Relaxed structures from a DFT study of interstitial H in Y2O3 (Ia-3)

They can include metastable forms and reference structures, such as a clean host or a free molecule. Learned potentials proposed many of the starting structures, and made any amorphous part.

A periodic cell (HO96Y64, charge +1), relaxed in HSE06:
161
Lattice="0 -10.5872 -10.5872 10.5872 0 10.5872 -10.5872 -10.5872 0" pbc="T T T"
O -1.591 -11.838 -9.448
O -4.149 -14.285 -9.255
O -6.557 -17.028 -8.978
Y -4.987 -15.928 -7.977
Y -2.634 -13.14 -8.034
Y -7.945 -18.535 -7.938
Y -0.331 -10.567 -7.941
O -6.49 -14.697 -6.877
O -4.045 -11.744 -6.901
O 1.276 -9.424 -6.898
O -6.445 -19.564 -6.565
O -4.137 -17.437 -6.556
O -1.182 -12.194 -6.581
O -8.971 -17.147 -6.454
O -1.597 -9.314 -6.452
O -3.523 -14.482 -6.245
H -2.903 -14.126 -5.569
Y -5.386 -13.143 -5.607
Y 0.003 -7.932 -5.635
Y -7.935 -15.534 -5.289
Y -2.65 -10.916 -5.298
Y 2.649 -10.243 -5.292
Y -2.603 -16.4 -5.241
Y 0.005 -13.224 -4.962
Y -5.308 -18.542 -4.934
O -1.685 -14.603 -4.225
O -3.688 -19.911 -4.134
O -6.893 -17.147 -4.133
O 1.601 -11.858 -4.143
O -3.693 -9.313 -4.136
O -1.146 -17.517 -4.01
O -6.46 -14.261 -4.017
O -4.137 -12.189 -4.032
O 1.161 -8.982 -4.025
O -1.159 -6.898 -4.021
O -4.023 -17.079 -3.663
O -9.315 -14.729 -3.692
O 1.239 -14.717 -3.698
O -1.275 -11.749 -3.702
O 4.024 -9.431 -3.687
Y 0.343 -10.585 -2.652
Y -2.653 -18.56 -2.614
Y -5.64 -15.881 -2.641
Y -0.346 -15.887 -2.642
Y -7.949 -13.236 -2.635
Y -2.654 -13.223 -2.636
Y 2.639 -13.235 -2.649
Y -4.951 -10.579 -2.643
Y 5.636 -10.601 -2.645
Y -2.647 -7.937 -2.648
Y 2.643 -7.94 -2.643
Y -0.347 -5.295 -2.646
O -1.269 -20.024 -1.595
O 1.26 -17.029 -1.612
O -4.022 -14.72 -1.611
O 4.022 -11.757 -1.603
O -6.564 -11.745 -1.606
O -1.273 -9.429 -1.608
O 1.268 -6.455 -1.604
O -1.157 -14.279 -1.297
O -9.428 -12.19 -1.267
O 1.154 -12.19 -1.275
O -4.137 -8.984 -1.272
O 6.447 -8.993 -1.264
O 4.136 -6.897 -1.27
O -1.158 -3.694 -1.26
O -1.604 -17.155 -1.16
O -6.898 -14.613 -1.157
O 3.682 -14.611 -1.158
O -3.689 -11.858 -1.166
O 1.603 -9.319 -1.162
O -1.609 -6.563 -1.15
O 6.895 -11.864 -1.141
Y 0.002 -18.529 -0.343
Y -5.296 -13.235 -0.346
Y 5.283 -13.237 -0.342
Y 0 -7.941 -0.348
Y 2.638 -16.227 -0.011
Y -2.65 -15.537 -0.001
Y -7.937 -10.93 0
Y 2.643 -10.933 -0.006
Y -2.644 -10.246 -0.006
Y 7.935 -10.229 -0.002
Y 2.644 -5.641 0
Y -2.642 -4.953 0.004
Y -0.001 -13.236 0.339
Y -5.296 -7.956 0.332
Y 5.289 -7.934 0.347
Y 0.019 -2.649 0.34
O 1.61 -14.612 1.157
O -1.603 -11.861 1.152
O -6.898 -9.312 1.158
O 3.684 -9.313 1.153
O -3.7 -6.57 1.16
O 6.899 -6.563 1.156
O 1.6 -4.025 1.159
O 1.166 -17.485 1.268
O -4.134 -14.277 1.267
O -6.452 -12.19 1.269
O 4.135 -12.188 1.271
O -1.163 -8.986 1.269
O 9.432 -8.978 1.273
O 1.151 -6.893 1.271
O -1.266 -14.725 1.593
O 1.271 -11.754 1.601
O -4.024 -9.432 1.6
O 6.563 -9.427 1.609
O 4.022 -6.451 1.604
O -1.284 -4.112 1.617
O 1.272 -1.156 1.606
Y 0.349 -15.88 2.646
Y -2.648 -13.239 2.645
Y 2.643 -13.233 2.63
Y -5.638 -10.593 2.648
Y -0.349 -10.599 2.643
Y 4.936 -10.566 2.636
Y -2.643 -7.961 2.629
Y 2.645 -7.932 2.641
Y 7.942 -7.932 2.649
Y 0.341 -5.289 2.649
Y 5.64 -5.292 2.647
Y 2.652 -2.647 2.646
O -4.023 -11.749 3.69
O 1.266 -9.43 3.682
O -1.265 -6.485 3.686
O 9.322 -6.447 3.691
O 4.022 -4.136 3.691
O 1.183 -14.278 4.021
O -1.154 -12.199 4.022
O 4.128 -8.975 4.024
O 6.454 -6.897 4.024
O 1.157 -3.684 4.02
O 3.657 -11.837 4.13
O -1.612 -9.323 4.131
O 1.602 -6.562 4.132
O 6.899 -4.024 4.134
O 3.69 -1.269 4.135
Y 0.022 -7.966 4.931
Y 5.293 -2.65 4.949
Y -2.646 -10.943 5.296
Y 2.636 -10.225 5.299
Y 7.94 -5.636 5.295
Y 2.644 -4.946 5.292
Y 0.004 -13.236 5.64
Y 5.291 -7.933 5.639
O 1.609 -11.857 6.455
O 3.684 -6.56 6.455
O 8.984 -4.023 6.458
O 1.158 -8.984 6.563
O 4.125 -3.69 6.566
O 6.453 -1.613 6.571
O -1.267 -11.751 6.903
O 4.022 -9.426 6.899
O 6.562 -6.447 6.901
Y 0.348 -10.591 7.942
Y 2.646 -7.939 7.939
Y 4.945 -5.292 7.942
Y 7.943 -2.65 7.948
O 6.561 -4.138 9.01
O 4.128 -6.898 9.32
O 1.605 -9.313 9.429

A periodic cell (HO96Y64, charge -1), relaxed in HSE06:
161
Lattice="0 -10.5872 -10.5872 10.5872 0 10.5872 -10.5872 -10.5872 0" pbc="T T T"
O -1.617 -11.857 -9.431
O -4.138 -14.263 -9.316
O -6.566 -17.034 -8.978
Y -7.923 -18.546 -7.939
Y -4.945 -15.874 -7.938
Y -2.648 -13.232 -7.941
Y -0.354 -10.586 -7.941
O -6.565 -14.723 -6.896
O -4.023 -11.743 -6.91
O 1.27 -9.431 -6.903
O -6.441 -19.577 -6.575
O -4.134 -17.464 -6.554
O -1.158 -12.193 -6.569
O -8.982 -17.151 -6.455
O -3.688 -14.605 -6.452
O -1.603 -9.316 -6.451
Y -5.295 -13.233 -5.647
Y 0.004 -7.939 -5.64
Y -2.648 -16.225 -5.288
Y -7.942 -15.534 -5.29
Y -2.645 -10.935 -5.3
Y 2.668 -10.245 -5.315
Y -5.298 -18.53 -4.956
Y 0.005 -13.232 -4.949
O -1.587 -14.619 -4.152
O -3.691 -19.898 -4.126
O -6.899 -17.147 -4.132
O -4.131 -12.194 -4.062
O 1.615 -11.858 -4.141
O -3.685 -9.315 -4.14
O -1.16 -17.491 -4.019
O -6.45 -14.271 -4.023
O 1.161 -8.982 -4.027
O -1.162 -6.899 -4.023
O -4.023 -17.033 -3.678
O -9.318 -14.719 -3.688
O 1.274 -14.721 -3.683
O -1.26 -11.746 -3.71
O 4.025 -9.429 -3.69
Y -2.643 -13.242 -2.67
Y -4.937 -10.59 -2.664
Y -2.651 -18.525 -2.646
Y -5.636 -15.859 -2.625
Y -0.344 -15.883 -2.648
Y -7.922 -13.235 -2.629
Y 2.647 -13.229 -2.649
Y 0.337 -10.583 -2.644
Y 5.641 -10.585 -2.645
Y -2.646 -7.957 -2.628
Y 2.645 -7.939 -2.648
Y -0.347 -5.297 -2.648
O -1.273 -20.021 -1.608
O 1.271 -17.041 -1.606
O -4.012 -14.705 -1.602
O -6.552 -11.725 -1.598
O 4.027 -11.744 -1.604
O -1.281 -9.44 -1.597
O 1.266 -6.455 -1.604
O -1.149 -14.283 -1.281
O -9.434 -12.196 -1.272
O 1.167 -12.19 -1.275
O -3.642 -11.841 -1.289
O -4.155 -8.989 -1.258
O 6.45 -8.983 -1.266
O 4.136 -6.897 -1.268
O -1.158 -3.691 -1.271
O -1.6 -17.158 -1.16
O 3.685 -14.608 -1.153
O 6.901 -11.856 -1.152
O 1.603 -9.319 -1.157
O -1.61 -6.564 -1.156
O -6.891 -14.599 -1.147
Y 0 -18.529 -0.348
Y 5.293 -13.232 -0.348
Y -5.217 -13.143 -0.279
Y -0.022 -7.962 -0.342
Y 2.643 -16.23 0.004
Y -2.647 -15.546 0.002
Y -7.957 -10.943 0.004
Y 2.648 -10.934 -0.001
Y 7.938 -10.239 0
Y 2.649 -5.63 -0.003
Y -2.648 -4.94 -0.001
Y -2.738 -10.308 0.077
Y 0.01 -13.24 0.342
Y 5.292 -7.941 0.348
Y -0.007 -2.649 0.349
Y -5.29 -7.923 0.357
O -1.501 -11.842 1.136
O -6.892 -9.329 1.139
O 1.611 -14.616 1.165
H -4.089 -11.792 1.206
O 3.689 -9.32 1.157
O 6.906 -6.594 1.157
O -3.686 -6.525 1.163
O 1.583 -4.033 1.16
O 1.155 -17.486 1.27
O -4.158 -14.38 1.255
O -6.583 -12.239 1.254
O 4.141 -12.194 1.269
O -1.175 -8.985 1.282
O 9.427 -8.983 1.268
O 1.152 -6.908 1.271
O -1.286 -14.702 1.593
O 1.3 -11.743 1.612
O 6.562 -9.435 1.608
O 4.018 -6.46 1.604
O -1.275 -4.135 1.607
O 1.232 -1.162 1.608
O -4.04 -9.298 1.653
Y -2.754 -13.127 2.54
Y 0.332 -15.871 2.643
Y 2.649 -13.235 2.646
Y -5.573 -10.664 2.557
Y -0.335 -10.588 2.647
Y 4.945 -10.587 2.645
Y 2.644 -7.94 2.643
Y 7.939 -7.943 2.649
Y 0.344 -5.299 2.646
Y -2.638 -7.916 2.651
Y 5.635 -5.303 2.654
Y 2.623 -2.651 2.656
O 1.277 -9.426 3.694
O 9.315 -6.452 3.688
O -1.261 -6.435 3.707
O 4.012 -4.144 3.697
O -4.039 -11.723 3.793
O 1.159 -14.275 4.022
O -1.178 -12.18 4.008
O 4.14 -8.979 4.021
O 6.458 -6.905 4.03
O 1.142 -3.706 4.033
O 3.689 -11.855 4.133
O -1.597 -9.305 4.145
O 1.61 -6.567 4.135
O 6.886 -4.008 4.116
O 3.691 -1.282 4.119
Y 0.002 -7.939 4.951
Y 5.295 -2.646 4.959
Y -2.641 -10.928 5.304
Y 2.649 -10.239 5.294
Y 7.937 -5.625 5.284
Y 2.645 -4.95 5.296
Y -0.01 -13.23 5.626
Y 5.297 -7.937 5.643
O 1.606 -11.857 6.449
O 3.687 -6.564 6.454
O 8.981 -4.022 6.453
O 1.16 -8.981 6.565
O 4.133 -3.693 6.571
O 6.45 -1.612 6.595
O -1.265 -11.752 6.905
O 4.022 -9.422 6.889
O 6.563 -6.448 6.9
Y 0.349 -10.591 7.938
Y 2.651 -7.944 7.945
Y 4.945 -5.293 7.943
Y 7.942 -2.645 7.943
O 6.561 -4.133 8.983
O 4.129 -6.889 9.316
O 1.595 -9.315 9.423

A periodic cell (HO96Y64, charge +1), relaxed in DD-r2SCAN (26.7% exact exchange):
161
Lattice="0 -10.5661 -10.5661 10.5661 0 10.5661 -10.5661 -10.5661 0" pbc="T T T"
O -1.586 -11.812 -9.43
O -4.141 -14.253 -9.24
O -6.543 -16.992 -8.958
Y -4.974 -15.889 -7.956
Y -2.631 -13.111 -8.021
Y -7.928 -18.495 -7.922
Y -0.328 -10.546 -7.925
O -6.48 -14.666 -6.864
O -4.038 -11.722 -6.887
O 1.273 -9.404 -6.884
O -6.432 -19.524 -6.551
O -1.183 -12.172 -6.567
O -4.128 -17.402 -6.541
O -8.954 -17.111 -6.441
O -1.594 -9.295 -6.439
O -3.526 -14.459 -6.245
H -2.914 -14.089 -5.58
Y -5.378 -13.116 -5.595
Y 0.003 -7.915 -5.622
Y -7.92 -15.504 -5.278
Y -2.645 -10.892 -5.287
Y 2.643 -10.223 -5.281
Y -2.598 -16.361 -5.23
Y 0.004 -13.198 -4.954
Y -5.297 -18.504 -4.926
O -1.681 -14.575 -4.215
O -3.68 -19.87 -4.125
O -6.879 -17.112 -4.124
O 1.597 -11.833 -4.135
O -3.685 -9.295 -4.127
O -1.143 -17.482 -4.001
O -6.448 -14.232 -4.009
O -4.127 -12.166 -4.026
O 1.159 -8.963 -4.017
O -1.157 -6.884 -4.013
O -4.015 -17.042 -3.655
O -9.296 -14.698 -3.683
O 1.237 -14.686 -3.69
O -1.272 -11.725 -3.694
O 4.016 -9.411 -3.679
Y -2.647 -18.521 -2.609
Y -0.344 -15.853 -2.637
Y -5.627 -15.848 -2.635
Y -7.934 -13.209 -2.629
Y -2.648 -13.196 -2.631
Y 2.633 -13.208 -2.644
Y -4.943 -10.557 -2.638
Y 0.34 -10.563 -2.646
Y 5.623 -10.578 -2.639
Y -2.642 -7.92 -2.643
Y 2.638 -7.923 -2.638
Y -0.345 -5.284 -2.64
O -1.265 -19.982 -1.592
O 1.258 -16.994 -1.608
O -4.014 -14.69 -1.607
O -6.551 -11.721 -1.603
O 4.013 -11.732 -1.601
O -1.27 -9.41 -1.605
O 1.265 -6.44 -1.601
O -1.154 -14.249 -1.293
O -9.408 -12.165 -1.264
O 1.151 -12.165 -1.272
O -4.129 -8.965 -1.268
O 6.434 -8.974 -1.261
O 4.127 -6.882 -1.267
O -1.156 -3.685 -1.257
O -1.601 -17.119 -1.157
O -6.884 -14.583 -1.154
O 3.675 -14.581 -1.156
O -3.682 -11.833 -1.164
O 1.599 -9.299 -1.16
O 6.882 -11.839 -1.138
O -1.607 -6.549 -1.148
Y 0.003 -18.49 -0.34
Y -5.286 -13.207 -0.343
Y 5.272 -13.209 -0.34
Y 0 -7.925 -0.345
Y 2.634 -16.191 -0.009
Y -2.645 -15.507 -0.001
Y -7.921 -10.905 0.001
Y 2.637 -10.908 -0.006
Y -2.639 -10.226 -0.005
Y 7.92 -10.209 -0.002
Y 2.639 -5.627 0.001
Y -2.637 -4.944 0.004
Y -0.002 -13.209 0.337
Y -5.285 -7.937 0.332
Y 5.279 -7.917 0.345
Y 0.019 -2.643 0.338
O 1.607 -14.581 1.155
O -1.601 -11.836 1.15
O -6.884 -9.292 1.156
O 3.676 -9.293 1.151
O -3.692 -6.553 1.16
O 6.886 -6.55 1.154
O 1.597 -4.016 1.157
O 1.164 -17.449 1.266
O -4.126 -14.248 1.264
O -6.438 -12.165 1.266
O 4.127 -12.163 1.268
O -1.161 -8.966 1.266
O 9.414 -8.959 1.271
O 1.148 -6.879 1.268
O -1.263 -14.694 1.591
O 1.267 -11.729 1.598
O -4.016 -9.411 1.598
O 6.55 -9.408 1.607
O 4.014 -6.437 1.601
O -1.283 -4.102 1.615
O 1.27 -1.153 1.603
Y 0.346 -15.848 2.641
Y -2.642 -13.211 2.64
Y 2.637 -13.206 2.625
Y -5.625 -10.57 2.643
Y -0.346 -10.576 2.638
Y 4.926 -10.544 2.631
Y -2.638 -7.943 2.625
Y 2.639 -7.915 2.636
Y 7.926 -7.916 2.644
Y 0.338 -5.277 2.644
Y 5.627 -5.281 2.642
Y 2.647 -2.641 2.641
O -4.015 -11.724 3.683
O 1.263 -9.409 3.675
O -1.263 -6.468 3.68
O 9.304 -6.434 3.684
O 4.014 -4.127 3.684
O 1.18 -14.248 4.014
O -1.152 -12.173 4.015
O 4.119 -8.955 4.016
O 6.441 -6.883 4.016
O 1.155 -3.675 4.012
O 3.648 -11.811 4.12
O -1.609 -9.302 4.124
O 1.598 -6.547 4.125
O 6.885 -4.015 4.126
O 3.682 -1.265 4.127
Y 0.021 -7.948 4.924
Y 5.283 -2.644 4.941
Y -2.641 -10.918 5.286
Y 2.63 -10.205 5.289
Y 7.924 -5.623 5.285
Y 2.638 -4.937 5.282
Y 0.004 -13.209 5.628
Y 5.28 -7.916 5.626
O 1.607 -11.833 6.443
O 3.676 -6.546 6.443
O 8.965 -4.013 6.445
O 1.155 -8.964 6.551
O 4.117 -3.68 6.553
O 6.44 -1.609 6.558
O -1.264 -11.726 6.89
O 4.014 -9.406 6.885
O 6.548 -6.433 6.888
Y 0.346 -10.568 7.927
Y 2.641 -7.922 7.924
Y 4.937 -5.28 7.926
Y 7.927 -2.643 7.932
O 6.547 -4.129 8.991
O 4.12 -6.883 9.303
O 1.603 -9.293 9.41

A periodic cell (HO96Y64, charge -1), relaxed in DD-r2SCAN (26.7% exact exchange):
161
Lattice="0 -10.5661 -10.5661 10.5661 0 10.5661 -10.5661 -10.5661 0" pbc="T T T"
O -1.615 -11.834 -9.412
O -4.13 -14.234 -9.297
O -6.554 -17 -8.959
Y -7.908 -18.508 -7.923
Y -4.938 -15.842 -7.922
Y -2.643 -13.206 -7.925
Y -0.352 -10.564 -7.925
O -6.552 -14.693 -6.882
O -4.016 -11.719 -6.897
O 1.266 -9.412 -6.889
O -6.427 -19.54 -6.562
O -1.156 -12.169 -6.555
O -4.127 -17.429 -6.54
O -8.964 -17.116 -6.442
O -3.68 -14.576 -6.438
O -1.6 -9.297 -6.438
Y -5.285 -13.206 -5.634
Y 0.003 -7.923 -5.627
Y -2.643 -16.191 -5.276
Y -7.927 -15.505 -5.279
Y -2.64 -10.912 -5.289
Y 2.662 -10.226 -5.304
Y -5.287 -18.493 -4.948
Y 0.005 -13.206 -4.94
O -3.683 -19.859 -4.117
O -6.885 -17.113 -4.123
O -1.584 -14.59 -4.143
O -4.123 -12.17 -4.054
O 1.611 -11.833 -4.132
O -3.678 -9.295 -4.132
O -1.158 -17.457 -4.011
O -6.438 -14.242 -4.015
O 1.158 -8.964 -4.018
O -1.16 -6.886 -4.015
O -4.016 -16.999 -3.671
O -9.299 -14.689 -3.679
O 1.271 -14.692 -3.675
O -1.258 -11.723 -3.702
O 4.017 -9.41 -3.682
Y -2.638 -13.216 -2.665
Y -4.929 -10.569 -2.658
Y -2.647 -18.488 -2.64
Y -0.341 -15.851 -2.642
Y -5.623 -15.827 -2.62
Y -7.907 -13.208 -2.624
Y 2.642 -13.203 -2.643
Y 0.333 -10.562 -2.638
Y 5.627 -10.564 -2.64
Y -2.642 -7.941 -2.623
Y 2.64 -7.923 -2.642
Y -0.345 -5.286 -2.642
O -1.271 -19.981 -1.604
O 1.268 -17.007 -1.602
O -4.004 -14.676 -1.599
O -6.54 -11.702 -1.595
O 4.019 -11.72 -1.601
O -1.281 -9.422 -1.592
O 1.264 -6.442 -1.6
O -1.147 -14.255 -1.278
O -9.416 -12.172 -1.269
O 1.164 -12.166 -1.272
O -3.633 -11.816 -1.288
O -4.148 -8.97 -1.255
O 6.437 -8.964 -1.263
O 4.127 -6.883 -1.265
O -1.156 -3.683 -1.268
O -1.598 -17.124 -1.158
O 3.677 -14.579 -1.151
O 1.6 -9.3 -1.155
O -1.607 -6.55 -1.154
O -6.876 -14.569 -1.143
O 6.887 -11.832 -1.149
Y -0.001 -18.492 -0.345
Y 5.283 -13.205 -0.345
Y -5.209 -13.118 -0.277
Y -0.022 -7.945 -0.339
Y 2.638 -16.196 0.004
Y -2.643 -15.516 0.002
Y -7.942 -10.92 0.004
Y 2.642 -10.911 -0.001
Y 7.921 -10.22 0.001
Y 2.644 -5.617 -0.003
Y -2.643 -4.931 -0.001
Y -2.732 -10.288 0.076
Y 0.01 -13.213 0.34
Y 5.281 -7.925 0.346
Y -0.007 -2.643 0.347
Y -5.28 -7.907 0.355
O -1.498 -11.817 1.134
O -6.88 -9.31 1.137
O 1.607 -14.587 1.164
H -4.083 -11.766 1.201
O 3.681 -9.302 1.155
O 6.892 -6.581 1.154
O -3.679 -6.511 1.161
O 1.58 -4.025 1.158
O 1.152 -17.452 1.268
O -4.15 -14.352 1.252
O -6.572 -12.216 1.251
O 4.133 -12.17 1.267
O -1.173 -8.966 1.28
O 9.407 -8.964 1.266
O 1.15 -6.894 1.268
O -1.284 -14.672 1.592
O 1.298 -11.719 1.61
O 6.549 -9.416 1.605
O 4.01 -6.448 1.601
O -1.273 -4.127 1.604
O 1.228 -1.16 1.605
O -4.033 -9.277 1.651
Y -2.747 -13.102 2.537
Y 0.328 -15.839 2.639
Y 2.644 -13.209 2.641
Y -5.562 -10.641 2.553
Y -0.333 -10.567 2.642
Y 4.937 -10.566 2.64
Y -2.633 -7.9 2.647
Y 2.639 -7.925 2.638
Y 7.923 -7.927 2.644
Y 0.342 -5.289 2.641
Y 5.622 -5.293 2.648
Y 2.617 -2.646 2.651
O 1.274 -9.407 3.687
O -1.259 -6.422 3.7
O 9.297 -6.44 3.681
O 4.004 -4.136 3.69
O -4.032 -11.699 3.787
O 1.157 -14.246 4.015
O -1.177 -12.158 4
O 4.131 -8.961 4.014
O 6.445 -6.891 4.022
O 1.139 -3.699 4.025
O 3.681 -11.831 4.125
O -1.595 -9.288 4.137
O 1.607 -6.554 4.127
O 6.874 -3.999 4.107
O 3.682 -1.279 4.111
Y 0.002 -7.923 4.943
Y 5.284 -2.641 4.951
Y -2.636 -10.905 5.294
Y 2.643 -10.22 5.284
Y 7.921 -5.612 5.274
Y 2.639 -4.942 5.286
Y -0.01 -13.204 5.613
Y 5.286 -7.921 5.63
O 1.603 -11.833 6.436
O 3.679 -6.551 6.442
O 8.963 -4.014 6.441
O 1.158 -8.963 6.552
O 4.124 -3.685 6.559
O 6.436 -1.609 6.582
O -1.262 -11.729 6.892
O 4.014 -9.403 6.876
O 6.55 -6.435 6.887
Y 0.346 -10.569 7.922
Y 2.646 -7.929 7.93
Y 4.937 -5.283 7.927
Y 7.926 -2.64 7.928
O 6.547 -4.125 8.966
O 4.12 -6.875 9.298
O 1.592 -9.297 9.405

A periodic cell (HO96Y64, charge +1), relaxed in r2SCAN:
161
Lattice="0 -10.6089 -10.6089 10.6089 0 10.6089 -10.6089 -10.6089 0" pbc="T T T"
O -1.593 -11.862 -9.471
O -4.161 -14.311 -9.275
O -6.57 -17.058 -8.994
Y -2.642 -13.164 -8.053
Y -7.961 -18.571 -7.954
Y -4.995 -15.954 -7.987
Y -0.329 -10.589 -7.957
O -6.509 -14.727 -6.891
O -4.052 -11.766 -6.915
O 1.28 -9.444 -6.912
O -6.456 -19.603 -6.58
O -4.147 -17.475 -6.569
O -1.184 -12.22 -6.596
O -8.99 -17.183 -6.465
O -1.6 -9.33 -6.463
O -3.541 -14.518 -6.269
H -2.92 -14.149 -5.595
Y -5.399 -13.169 -5.617
Y 0.003 -7.947 -5.644
Y -2.609 -16.429 -5.251
Y -7.952 -15.567 -5.3
Y -2.656 -10.935 -5.309
Y 2.654 -10.265 -5.303
Y 0.004 -13.251 -4.975
Y -5.319 -18.579 -4.947
O -1.689 -14.631 -4.235
O 1.604 -11.883 -4.154
O -3.695 -19.949 -4.143
O -6.908 -17.183 -4.143
O -3.7 -9.33 -4.146
O -1.146 -17.553 -4.016
O -6.472 -14.289 -4.023
O -4.147 -12.214 -4.039
O 1.161 -8.999 -4.032
O -1.16 -6.912 -4.027
O -4.03 -17.111 -3.669
O -9.332 -14.76 -3.698
O 1.243 -14.747 -3.705
O -1.279 -11.77 -3.709
O 4.031 -9.451 -3.693
Y 2.644 -13.261 -2.654
Y 0.34 -10.606 -2.657
Y 5.645 -10.622 -2.65
Y -2.653 -7.952 -2.653
Y -0.345 -5.305 -2.651
Y -2.659 -18.596 -2.619
Y -5.649 -15.913 -2.646
Y -0.345 -15.918 -2.648
Y -7.966 -13.262 -2.64
Y -2.659 -13.249 -2.642
Y -4.964 -10.6 -2.649
Y 2.648 -7.955 -2.648
O -1.272 -20.065 -1.598
O 1.265 -17.06 -1.615
O -4.029 -14.751 -1.614
O -6.579 -11.766 -1.609
O 4.028 -11.778 -1.607
O -1.277 -9.45 -1.612
O 1.272 -6.465 -1.608
O -1.157 -14.306 -1.301
O -9.449 -12.214 -1.271
O 1.154 -12.215 -1.279
O -4.148 -9.001 -1.275
O 6.457 -9.01 -1.268
O 4.146 -6.91 -1.275
O -1.158 -3.7 -1.264
O -1.608 -17.19 -1.16
O -6.912 -14.64 -1.157
O 3.689 -14.638 -1.158
O -3.697 -11.883 -1.166
O 1.606 -9.335 -1.162
O -1.613 -6.577 -1.151
O 6.909 -11.888 -1.141
Y 0.003 -18.565 -0.34
Y -5.307 -13.261 -0.344
Y 5.293 -13.263 -0.34
Y 0 -7.957 -0.346
Y 2.645 -16.256 -0.009
Y -2.655 -15.57 -0.001
Y 2.648 -10.951 -0.006
Y -7.953 -10.948 0.001
Y -2.65 -10.268 -0.005
Y 7.951 -10.251 -0.002
Y 2.649 -5.649 0.001
Y -2.648 -4.965 0.005
Y -0.002 -13.262 0.337
Y -5.306 -7.969 0.332
Y 5.3 -7.949 0.346
Y 0.019 -2.653 0.338
O 1.613 -14.638 1.157
O -1.607 -11.886 1.153
O -6.912 -9.327 1.159
O 3.69 -9.329 1.154
O -3.706 -6.583 1.162
O 6.914 -6.578 1.156
O 1.604 -4.031 1.16
O 1.168 -17.52 1.273
O -4.145 -14.305 1.271
O -6.463 -12.214 1.273
O 4.145 -12.212 1.275
O -1.163 -9.002 1.273
O 9.454 -8.995 1.278
O 1.151 -6.907 1.275
O -1.27 -14.756 1.597
O 1.275 -11.775 1.605
O -4.031 -9.452 1.604
O 6.579 -9.447 1.613
O 4.028 -6.461 1.608
O -1.289 -4.12 1.622
O 1.277 -1.155 1.61
Y 2.648 -13.259 2.635
Y -0.347 -10.619 2.649
Y 4.947 -10.586 2.642
Y -2.649 -7.976 2.636
Y 2.65 -7.947 2.646
Y 0.347 -15.912 2.652
Y -2.653 -13.265 2.651
Y -5.647 -10.613 2.654
Y 7.958 -7.947 2.655
Y 0.338 -5.298 2.654
Y 5.649 -5.302 2.653
Y 2.657 -2.651 2.652
O -4.029 -11.77 3.698
O 1.27 -9.45 3.689
O -1.269 -6.494 3.693
O 9.339 -6.457 3.699
O 4.029 -4.146 3.698
O 1.182 -14.306 4.028
O -1.155 -12.224 4.029
O 4.138 -8.991 4.03
O 6.465 -6.911 4.03
O 1.158 -3.69 4.026
O 3.662 -11.861 4.139
O -1.616 -9.339 4.143
O 1.605 -6.576 4.143
O 6.913 -4.029 4.144
O 3.697 -1.272 4.145
Y 0.022 -7.981 4.944
Y 5.304 -2.654 4.962
Y -2.652 -10.962 5.307
Y 2.641 -10.247 5.31
Y 7.957 -5.644 5.306
Y 2.649 -4.957 5.303
Y 0.004 -13.262 5.65
Y 5.302 -7.948 5.648
O 1.613 -11.882 6.467
O 3.691 -6.574 6.467
O 9.002 -4.028 6.469
O 1.158 -9 6.58
O 4.135 -3.695 6.582
O 6.464 -1.616 6.587
O -1.271 -11.772 6.918
O 4.028 -9.446 6.914
O 6.577 -6.457 6.916
Y 0.346 -10.611 7.959
Y 2.652 -7.954 7.956
Y 4.958 -5.301 7.958
Y 7.959 -2.654 7.965
O 6.576 -4.147 9.028
O 4.139 -6.911 9.338
O 1.609 -9.329 9.451
